Relaxed surfaces of MoFe3Pt4 (P4/mmm)

Miller indices refer to the conventional cell with roughly a = 3.9 Å, c = 7.5 Å. A slab's termination, or an adsorbate's site, needn't be the most stable one. Unless it was free, the lattice is the bulk crystal's, which may come from another functional.

A (112) slab (12 Fe, 4 Mo and 16 Pt atoms, net moment 33.4 μB), relaxed in RPBE:
32
Lattice="5.4847 0 0 0 9.5095 0 0 0 21.3102" pbc="T T F"
Fe 2.742 1.619 7.326
Pt 1.371 4.11 7.279
Pt 4.113 4.11 7.279
Pt 1.371 8.834 7.306
Pt 4.113 8.834 7.306
Fe 0 1.619 7.371
Mo 0 6.418 7.399
Fe 2.742 6.414 7.378
Mo 2.742 4.804 9.438
Fe 0 0.025 9.455
Fe 2.742 0.04 9.465
Pt 1.37 2.422 9.533
Pt 4.115 2.422 9.533
Fe 0 4.798 9.488
Pt 1.374 7.158 9.581
Pt 4.111 7.158 9.581
Pt 1.369 0.789 11.729
Pt 4.116 0.789 11.729
Fe 2.742 3.149 11.822
Pt 1.372 5.525 11.777
Pt 4.112 5.525 11.777
Fe 0 7.908 11.845
Mo 0 3.143 11.872
Fe 2.742 7.922 11.855
Fe 0 1.534 13.932
Mo 2.742 1.529 13.911
Fe 2.742 6.328 13.939
Pt 1.371 3.838 14.031
Pt 4.114 3.838 14.031
Fe 0 6.329 13.984
Pt 1.371 8.622 14.005
Pt 4.114 8.622 14.005

A (112) slab with H added as an adsorbate (24 Fe, 1 H, 8 Mo and 32 Pt atoms, net moment 67.1 μB), relaxed in RPBE with the first 32 atoms held:
65
Lattice="-10.9695 0 0 -5.4847 -9.5095 0 0 0 21.3102" pbc="T T F"
Pt -12.341 -5.4 6.029
Pt -9.598 -5.4 6.029
Pt -6.856 -5.4 6.029
Pt -4.113 -5.4 6.029
Fe -13.712 -7.891 6.076
Fe -10.969 -7.89 6.121
Fe -8.227 -7.891 6.076
Fe -5.485 -7.89 6.121
Mo -10.969 -3.091 6.149
Fe -8.227 -3.096 6.128
Mo -5.485 -3.091 6.149
Fe -2.742 -3.096 6.128
Pt -9.598 -0.675 6.056
Pt -6.856 -0.675 6.056
Pt -4.113 -0.675 6.056
Pt -1.371 -0.675 6.056
Fe -13.712 -9.47 8.215
Fe -10.969 -9.484 8.205
Fe -8.227 -9.47 8.215
Fe -5.485 -9.484 8.205
Fe -10.969 -4.712 8.238
Mo -8.227 -4.706 8.188
Fe -5.485 -4.712 8.238
Mo -2.742 -4.706 8.188
Pt -12.34 -7.088 8.283
Pt -9.599 -7.088 8.283
Pt -6.855 -7.088 8.283
Pt -4.115 -7.088 8.283
Pt -9.596 -2.351 8.331
Pt -6.858 -2.351 8.331
Pt -4.111 -2.351 8.331
Pt -1.374 -2.351 8.331
Pt -15.076 -8.727 10.485
Pt -12.335 -8.721 10.475
Pt -9.596 -8.718 10.481
Pt -6.842 -8.722 10.488
Pt -12.341 -3.985 10.521
Pt -9.596 -3.988 10.524
Pt -6.858 -3.986 10.522
Pt -4.114 -3.981 10.522
Fe -13.714 -6.362 10.567
Mo -10.974 -6.368 10.617
Fe -8.225 -6.362 10.57
Mo -5.482 -6.368 10.618
Fe -10.961 -1.606 10.599
Fe -8.236 -1.591 10.608
Fe -5.492 -1.601 10.592
Fe -2.743 -1.586 10.602
Mo -13.71 -7.964 12.683
Fe -10.988 -7.976 12.681
Mo -8.217 -7.985 12.662
Fe -5.491 -7.963 12.706
Fe -10.97 -3.194 12.728
Fe -8.235 -3.183 12.682
Fe -5.496 -3.174 12.728
Fe -2.74 -3.178 12.686
Pt -6.858 -0.887 12.746
Pt -4.123 -0.883 12.75
Pt -12.345 -5.674 12.773
Pt -9.599 -5.681 12.779
Pt -6.857 -5.664 12.775
Pt -4.115 -5.629 12.772
Pt -9.618 -0.93 12.802
Pt -1.391 -0.897 12.751
H -15.102 -8.814 13.739

A (112) slab with H added as an adsorbate (24 Fe, 1 H, 8 Mo and 32 Pt atoms, net moment 66.5 μB), relaxed in RPBE with the first 32 atoms held:
65
Lattice="-10.9695 0 0 -5.4847 -9.5095 0 0 0 21.3102" pbc="T T F"
Pt -12.341 -5.4 6.029
Pt -9.598 -5.4 6.029
Pt -6.856 -5.4 6.029
Pt -4.113 -5.4 6.029
Fe -13.712 -7.891 6.076
Fe -10.969 -7.89 6.121
Fe -8.227 -7.891 6.076
Fe -5.485 -7.89 6.121
Mo -10.969 -3.091 6.149
Fe -8.227 -3.096 6.128
Mo -5.485 -3.091 6.149
Fe -2.742 -3.096 6.128
Pt -9.598 -0.675 6.056
Pt -6.856 -0.675 6.056
Pt -4.113 -0.675 6.056
Pt -1.371 -0.675 6.056
Fe -13.712 -9.47 8.215
Fe -10.969 -9.484 8.205
Fe -8.227 -9.47 8.215
Fe -5.485 -9.484 8.205
Fe -10.969 -4.712 8.238
Mo -8.227 -4.706 8.188
Fe -5.485 -4.712 8.238
Mo -2.742 -4.706 8.188
Pt -12.34 -7.088 8.283
Pt -9.599 -7.088 8.283
Pt -6.855 -7.088 8.283
Pt -4.115 -7.088 8.283
Pt -9.596 -2.351 8.331
Pt -6.858 -2.351 8.331
Pt -4.111 -2.351 8.331
Pt -1.374 -2.351 8.331
Pt -15.087 -8.718 10.476
Pt -12.339 -8.716 10.48
Pt -9.603 -8.717 10.476
Pt -6.855 -8.734 10.497
Pt -12.341 -3.978 10.528
Pt -9.598 -3.974 10.529
Pt -6.855 -3.982 10.525
Pt -4.109 -3.976 10.531
Fe -13.714 -6.357 10.57
Mo -10.97 -6.361 10.616
Fe -8.23 -6.361 10.578
Mo -5.485 -6.364 10.62
Fe -10.966 -1.597 10.584
Fe -8.227 -1.584 10.602
Fe -5.489 -1.599 10.591
Fe -2.747 -1.585 10.596
Mo -13.715 -7.974 12.657
Fe -10.967 -7.965 12.679
Mo -8.248 -7.957 12.664
Fe -5.477 -7.961 12.68
Fe -10.966 -3.188 12.733
Fe -8.234 -3.175 12.688
Fe -5.48 -3.177 12.731
Fe -2.754 -3.192 12.69
Pt -9.59 -0.875 12.748
Pt -4.127 -0.873 12.74
Pt -12.344 -5.675 12.778
Pt -9.606 -5.651 12.777
Pt -6.858 -5.659 12.78
Pt -4.113 -5.664 12.78
Pt -6.858 -0.885 12.751
Pt -1.369 -0.829 12.782
H -1.423 -2.189 13.804

A (112) slab with H added as an adsorbate (24 Fe, 1 H, 8 Mo and 32 Pt atoms, net moment 66.9 μB), relaxed in RPBE with the first 32 atoms held:
65
Lattice="-10.9695 0 0 -5.4847 -9.5095 0 0 0 21.3102" pbc="T T F"
Pt -12.341 -5.4 6.029
Pt -9.598 -5.4 6.029
Pt -6.856 -5.4 6.029
Pt -4.113 -5.4 6.029
Fe -13.712 -7.891 6.076
Fe -10.969 -7.89 6.121
Fe -8.227 -7.891 6.076
Fe -5.485 -7.89 6.121
Mo -10.969 -3.091 6.149
Fe -8.227 -3.096 6.128
Mo -5.485 -3.091 6.149
Fe -2.742 -3.096 6.128
Pt -9.598 -0.675 6.056
Pt -6.856 -0.675 6.056
Pt -4.113 -0.675 6.056
Pt -1.371 -0.675 6.056
Fe -13.712 -9.47 8.215
Fe -10.969 -9.484 8.205
Fe -8.227 -9.47 8.215
Fe -5.485 -9.484 8.205
Fe -10.969 -4.712 8.238
Mo -8.227 -4.706 8.188
Fe -5.485 -4.712 8.238
Mo -2.742 -4.706 8.188
Pt -12.34 -7.088 8.283
Pt -9.599 -7.088 8.283
Pt -6.855 -7.088 8.283
Pt -4.115 -7.088 8.283
Pt -9.596 -2.351 8.331
Pt -6.858 -2.351 8.331
Pt -4.111 -2.351 8.331
Pt -1.374 -2.351 8.331
Pt -15.085 -8.729 10.476
Pt -12.337 -8.721 10.48
Pt -9.602 -8.715 10.474
Pt -6.854 -8.726 10.479
Pt -12.349 -3.975 10.537
Pt -9.598 -3.983 10.528
Pt -6.852 -3.978 10.533
Pt -4.111 -4.008 10.505
Fe -13.712 -6.366 10.579
Mo -10.978 -6.359 10.616
Fe -8.218 -6.357 10.572
Mo -5.488 -6.373 10.619
Fe -10.971 -1.608 10.598
Fe -8.221 -1.594 10.607
Fe -5.476 -1.61 10.595
Fe -2.754 -1.598 10.61
Mo -13.71 -7.983 12.655
Fe -10.974 -7.977 12.682
Mo -8.221 -7.975 12.657
Fe -5.483 -7.973 12.673
Fe -10.98 -3.181 12.737
Fe -8.211 -3.181 12.688
Fe -2.78 -3.182 12.726
Pt -6.846 -0.891 12.746
Pt -1.371 -0.894 12.748
Pt -4.109 -0.846 12.749
Pt -12.33 -5.68 12.78
Pt -9.598 -5.672 12.775
Pt -6.86 -5.677 12.779
Pt -4.105 -5.692 12.83
Fe -5.432 -3.167 12.755
Pt -9.594 -0.89 12.752
H -4.046 -4.094 13.716

A (112) slab with N added as an adsorbate (24 Fe, 8 Mo, 1 N and 32 Pt atoms, net moment 66.9 μB), relaxed in RPBE with the first 32 atoms held:
65
Lattice="-10.9695 0 0 -5.4847 -9.5095 0 0 0 21.3102" pbc="T T F"
Pt -12.341 -5.4 6.029
Pt -9.598 -5.4 6.029
Pt -6.856 -5.4 6.029
Pt -4.113 -5.4 6.029
Fe -13.712 -7.891 6.076
Fe -10.969 -7.89 6.121
Fe -8.227 -7.891 6.076
Fe -5.485 -7.89 6.121
Mo -10.969 -3.091 6.149
Fe -8.227 -3.096 6.128
Mo -5.485 -3.091 6.149
Fe -2.742 -3.096 6.128
Pt -9.598 -0.675 6.056
Pt -6.856 -0.675 6.056
Pt -4.113 -0.675 6.056
Pt -1.371 -0.675 6.056
Fe -13.712 -9.47 8.215
Fe -10.969 -9.484 8.205
Fe -8.227 -9.47 8.215
Fe -5.485 -9.484 8.205
Fe -10.969 -4.712 8.238
Mo -8.227 -4.706 8.188
Fe -5.485 -4.712 8.238
Mo -2.742 -4.706 8.188
Pt -12.34 -7.088 8.283
Pt -9.599 -7.088 8.283
Pt -6.855 -7.088 8.283
Pt -4.115 -7.088 8.283
Pt -9.596 -2.351 8.331
Pt -6.858 -2.351 8.331
Pt -4.111 -2.351 8.331
Pt -1.374 -2.351 8.331
Pt -15.069 -8.731 10.461
Pt -12.339 -8.738 10.478
Pt -9.598 -8.72 10.48
Pt -6.837 -8.724 10.5
Fe -13.712 -6.353 10.548
Pt -12.343 -3.981 10.521
Pt -9.599 -4.006 10.512
Pt -6.86 -3.988 10.515
Pt -4.118 -3.975 10.507
Mo -10.989 -6.38 10.622
Fe -8.22 -6.372 10.573
Mo -5.474 -6.384 10.634
Fe -10.95 -1.602 10.601
Fe -8.246 -1.588 10.619
Fe -5.49 -1.603 10.588
Fe -2.747 -1.585 10.592
Mo -13.711 -7.964 12.744
Fe -10.95 -7.973 12.691
Mo -8.218 -7.977 12.667
Pt -4.112 -5.559 12.75
Fe -10.964 -3.206 12.712
Fe -8.239 -3.196 12.672
Fe -5.499 -3.178 12.722
Fe -2.752 -3.174 12.676
Pt -6.84 -0.904 12.736
Pt -4.123 -0.883 12.747
Pt -1.412 -0.921 12.739
Fe -5.548 -7.956 12.781
Pt -12.338 -5.663 12.776
Pt -9.601 -5.675 12.78
Pt -6.866 -5.646 12.77
Pt -9.627 -1 12.826
N -15.073 -8.649 13.786

A (112) slab (24 Fe, 8 Mo and 32 Pt atoms, net moment 66.8 μB), relaxed in RPBE with the first 32 atoms held:
64
Lattice="-10.9695 0 0 -5.4847 -9.5095 0 0 0 21.3102" pbc="T T F"
Pt -12.341 -5.4 6.029
Pt -9.598 -5.4 6.029
Pt -6.856 -5.4 6.029
Pt -4.113 -5.4 6.029
Fe -13.712 -7.891 6.076
Fe -10.969 -7.89 6.121
Fe -8.227 -7.891 6.076
Fe -5.485 -7.89 6.121
Mo -10.969 -3.091 6.149
Fe -8.227 -3.096 6.128
Mo -5.485 -3.091 6.149
Fe -2.742 -3.096 6.128
Pt -9.598 -0.675 6.056
Pt -6.856 -0.675 6.056
Pt -4.113 -0.675 6.056
Pt -1.371 -0.675 6.056
Fe -13.712 -9.47 8.215
Fe -10.969 -9.484 8.205
Fe -8.227 -9.47 8.215
Fe -5.485 -9.484 8.205
Fe -10.969 -4.712 8.238
Mo -8.227 -4.706 8.188
Fe -5.485 -4.712 8.238
Mo -2.742 -4.706 8.188
Pt -12.34 -7.088 8.283
Pt -9.599 -7.088 8.283
Pt -6.855 -7.088 8.283
Pt -4.115 -7.088 8.283
Pt -9.596 -2.351 8.331
Pt -6.858 -2.351 8.331
Pt -4.111 -2.351 8.331
Pt -1.374 -2.351 8.331
Pt -15.086 -8.72 10.48
Pt -12.339 -8.722 10.48
Pt -9.601 -8.723 10.479
Pt -6.853 -8.723 10.48
Pt -12.342 -3.985 10.527
Pt -9.597 -3.986 10.527
Pt -6.857 -3.984 10.528
Pt -4.112 -3.985 10.526
Fe -13.712 -6.364 10.573
Mo -10.968 -6.366 10.621
Fe -8.227 -6.363 10.575
Mo -5.485 -6.367 10.621
Fe -10.969 -1.604 10.595
Fe -8.229 -1.59 10.606
Fe -5.485 -1.604 10.596
Fe -2.742 -1.591 10.606
Mo -13.711 -7.983 12.664
Fe -10.97 -7.976 12.682
Mo -8.228 -7.983 12.663
Fe -5.488 -7.977 12.682
Fe -10.968 -3.182 12.732
Fe -8.227 -3.181 12.69
Fe -5.486 -3.18 12.731
Fe -2.741 -3.181 12.689
Pt -12.341 -5.676 12.778
Pt -9.599 -5.672 12.783
Pt -6.857 -5.674 12.782
Pt -4.114 -5.677 12.776
Pt -9.6 -0.886 12.755
Pt -6.857 -0.885 12.754
Pt -4.114 -0.887 12.755
Pt -1.371 -0.887 12.755
